Relaxed structures from a DFT study of the aqueous cleavage of the Si-Ge bond of SiH2(OH)-GeH3 (a cluster model of SiGe) by F⁻; 3 further explicit waters

They can include metastable forms and fragments. Learned potentials proposed many of the starting structures.

The reactants' complex (1 F, 1 Ge, 12 H, 4 O and 1 Si atoms, charge -1, singlet), relaxed in B3LYP-D4 in a continuum of water:
19
pbc="F F F"
O 1.519 -0.041 1.003
Si 0.241 -0.052 2.053
Ge -1.796 0.668 1.02
F 1.185 -1.337 -1.116
O 0.278 0.677 -2.485
O 1.588 2.323 -0.616
O -0.776 -2.946 -0.479
H 1.417 -0.589 0.149
H 0.036 -1.406 2.638
H 0.593 0.88 3.155
H -2.215 -0.252 -0.147
H -2.95 0.663 2.049
H -1.674 2.101 0.462
H 0.672 0.652 -3.369
H 0.624 -0.136 -2.02
H 1.123 1.868 -1.353
H 1.677 1.61 0.048
H -0.034 -2.335 -0.734
H -1.508 -2.35 -0.259

The products' complex (1 F, 1 Ge, 12 H, 4 O and 1 Si atoms, charge -1, singlet), relaxed in B3LYP-D4 in a continuum of water:
19
pbc="F F F"
O -0.251 -1.506 -0.671
Si -0.041 -1.315 -2.229
Ge 0.565 2.35 -0.05
F -0.885 -0.018 -2.801
O 1.61 -1.213 1.162
O -2.156 -0.345 0.732
O -0.481 -0.673 2.978
H 1.465 1.413 -0.873
H -0.563 -2.434 -3.062
H 1.362 -1.015 -2.625
H -0.886 2.242 -0.547
H 1.052 3.801 -0.218
H 0.631 1.959 1.435
H 0.936 -1.311 0.418
H 2.055 -0.372 0.981
H -1.457 -0.777 0.151
H -2.129 0.592 0.488
H 0.328 -0.864 2.452
H -1.155 -0.515 2.279

An intermediate (1 F, 1 Ge, 12 H, 4 O and 1 Si atoms, charge -1, singlet), relaxed in B3LYP-D4 in a continuum of water:
19
pbc="F F F"
O -0.926 2.192 0.198
Si -1.522 0.502 0.03
Ge -0.161 -0.403 1.798
F -2.059 -1.258 -0.284
O 2.002 -0.458 -1.868
O -0.025 -2.433 -1.572
O 1.706 1.924 -0.368
H -1.061 2.584 1.074
H -1.077 0.515 -1.386
H -2.939 0.815 0.364
H 0.522 0.673 2.687
H 0.989 -1.303 1.28
H -0.969 -1.304 2.772
H 1.825 0.332 -1.312
H 1.264 -1.083 -1.699
H 0.33 -3.111 -0.977
H -0.801 -2.06 -1.09
H 2.148 1.783 0.483
H 0.754 2.092 -0.13

An intermediate (1 F, 1 Ge, 12 H, 4 O and 1 Si atoms, charge -1, singlet), relaxed in B3LYP-D4 in a continuum of water:
19
pbc="F F F"
O 0.205 0.677 -2.369
Si -1.203 1.274 -1.834
Ge 0.174 1.081 2.341
F -2.185 0.05 -1.366
O 1.987 -0.203 -0.663
O -1.394 -1.594 0.943
O 0.93 -2.652 -0.051
H 0.903 0.351 -1.715
H -1.896 1.924 -2.96
H -1.058 2.125 -0.639
H 1.54 1.378 1.538
H -0.329 2.598 2.239
H 0.863 1.274 3.776
H 1.659 -1.111 -0.435
H 1.857 0.319 0.154
H -0.996 -0.821 1.43
H -1.833 -1.181 0.179
H 0.052 -2.34 0.29
H 0.724 -3.15 -0.857

A reactant or product on its own (1 Ge, 6 H, 1 O and 1 Si atoms, singlet), relaxed in B3LYP-D4 in a continuum of water:
9
pbc="F F F"
O 0.333 -1.542 1.382
Si -0.451 -0.952 0.032
Ge 0.114 1.328 -0.421
H 1.301 -1.498 1.406
H -1.893 -1.094 0.346
H -0.136 -1.789 -1.157
H 1.632 1.48 -0.653
H -0.284 2.247 0.753
H -0.616 1.819 -1.689
